Relaxed structures: R-3m RbHoO2(0001) on Fm-3m CaF2(111)

4 cells of RbHoO2(0001) on 3 of CaF2(111), with [11-20] along [1-21]; the film is strained by −3.5% and −3.5% in the plane and +1.8% along its normal. The learned potential PET-MAD placed the film on the substrate, for up to three pairs of terminations. DFT then relaxed up to 6 Å on each side of the interface, with the rest of the substrate held and the rest of the film rigid, and the same atoms of each slab alone.

The interface (18 Ca, 36 F, 12 Ho, 24 O and 12 Rb atoms), relaxed in r2SCAN+rVV10:
102
Lattice="0 6.6465 0 -5.7561 -3.3233 0 0 0 53.76" pbc="T T F"
F -5.752 -3.321 7.147
F -3.833 0.002 7.147
F -1.914 3.325 7.147
Ca -5.754 1.106 7.956
Ca -1.917 1.106 7.956
Ca -3.835 4.429 7.956
F -5.752 -1.108 8.746
F -3.833 2.216 8.746
F -1.914 5.539 8.746
F -1.918 1.107 10.289
F -3.837 4.431 10.289
F 0 4.43 10.289
Ca -1.922 -1.108 11.073
Ca -3.841 2.215 11.073
Ca -0.004 2.215 11.073
F -3.837 -0.002 11.861
F -1.919 3.322 11.861
F 0 6.645 11.861
F -1.919 -1.108 13.432
F -3.837 2.216 13.432
F 0 2.215 13.432
Ca -3.837 0 14.216
Ca 0 0 14.216
Ca -1.919 3.323 14.216
F -3.837 -2.216 14.999
F -1.919 1.108 14.999
F 0 4.431 14.999
F -3.837 0 16.566
F 0 0 16.566
F -1.919 3.323 16.566
Ca -3.837 -2.216 17.349
Ca -1.919 1.108 17.349
Ca 0 4.431 17.349
F -1.919 -1.108 18.132
F -3.837 2.216 18.132
F 0 2.215 18.132
F -5.754 1.108 19.702
F -1.919 1.108 19.703
F -3.837 4.43 19.706
Ca -3.837 2.221 20.489
Ca -0.003 2.212 20.488
Ca -1.915 5.536 20.488
F -3.837 0 21.269
F -0.008 -0.001 21.28
F -1.909 3.323 21.28
F -5.749 -1.116 22.829
F -3.838 2.233 22.817
F -1.922 5.527 22.829
Ca -3.836 0.003 23.586
Ca -0.01 -0.002 23.631
Ca -1.906 3.321 23.63
F -5.725 1.108 24.397
F -1.947 1.108 24.401
F -3.837 4.423 24.447
Rb -3.785 -0.734 27.309
Rb -3.766 2.584 27.309
O -2.743 0.929 29.102
O -2.744 4.253 29.093
O -5.498 -0.733 29.204
O -5.495 2.59 29.199
Ho -1.7 -0.732 30.234
Ho -1.701 2.591 30.24
Ho -4.6 -2.394 30.396
Ho -4.599 0.929 30.398
O -3.596 -0.733 31.525
O -0.794 0.929 31.47
O -3.597 2.592 31.527
O -0.795 4.253 31.471
Rb -5.55 -0.732 33.605
Rb -2.672 0.929 33.605
Rb -5.55 2.591 33.605
Rb -2.672 4.253 33.605
O -4.591 -2.393 35.718
O -1.713 -0.731 35.718
O -4.591 0.931 35.718
O -1.713 2.592 35.718
Ho -3.631 -0.732 36.901
Ho -0.753 0.93 36.901
Ho -3.631 2.592 36.901
Ho -0.753 4.253 36.901
O -5.55 -0.732 38.084
O -2.672 0.93 38.084
O -5.55 2.592 38.084
O -2.672 4.253 38.084
Rb -4.591 -2.394 40.196
Rb -1.713 -0.732 40.196
Rb -4.591 0.93 40.196
Rb -1.713 2.591 40.196
O -3.665 -0.732 42.257
O -0.721 0.929 42.304
O -3.665 2.591 42.257
O -0.721 4.252 42.304
Ho -2.665 0.928 43.428
Ho -2.665 4.252 43.428
Ho -5.561 -0.733 43.571
Ho -5.561 2.591 43.571
O -1.765 -0.732 44.618
O -1.765 2.591 44.618
O -4.531 -2.394 44.709
O -4.531 0.929 44.709
Rb -3.515 -0.733 46.574
Rb -3.515 2.591 46.574

The strained slab of R-3m RbHoO2(0001) alone (12 Ho, 24 O and 12 Rb atoms), relaxed in r2SCAN+rVV10:
48
Lattice="0 6.6465 0 -5.7561 -3.3233 0 0 0 33.6" pbc="T T F"
Rb -3.767 -0.739 7.212
Rb -3.767 2.584 7.212
O -2.741 0.924 8.995
O -2.741 4.248 8.995
O -5.495 -0.737 9.101
O -5.495 2.586 9.101
Ho -1.699 -0.737 10.138
Ho -1.699 2.586 10.138
Ho -4.599 -2.399 10.295
Ho -4.599 0.925 10.295
O -3.594 -0.737 11.423
O -0.793 0.925 11.369
O -3.594 2.586 11.423
O -0.793 4.248 11.369
Rb -5.55 -0.738 13.505
Rb -2.671 0.924 13.505
Rb -5.55 2.586 13.505
Rb -2.671 4.247 13.505
O -4.59 -2.398 15.618
O -1.712 -0.737 15.618
O -4.59 0.925 15.618
O -1.712 2.587 15.618
Ho -3.631 -0.737 16.801
Ho -0.753 0.924 16.801
Ho -3.631 2.586 16.801
Ho -0.753 4.248 16.801
O -5.55 -0.737 17.984
O -2.672 0.924 17.984
O -5.55 2.586 17.984
O -2.672 4.248 17.984
Rb -4.59 -2.399 20.096
Rb -1.712 -0.738 20.096
Rb -4.59 0.924 20.096
Rb -1.712 2.586 20.096
O -3.665 -0.738 22.157
O -0.72 0.923 22.204
O -3.665 2.585 22.157
O -0.72 4.247 22.204
Ho -2.664 0.923 23.328
Ho -2.664 4.246 23.328
Ho -5.56 -0.738 23.471
Ho -5.56 2.585 23.471
O -1.764 -0.738 24.518
O -1.764 2.585 24.518
O -4.53 -2.4 24.609
O -4.53 0.924 24.609
Rb -3.514 -0.738 26.474
Rb -3.514 2.585 26.474
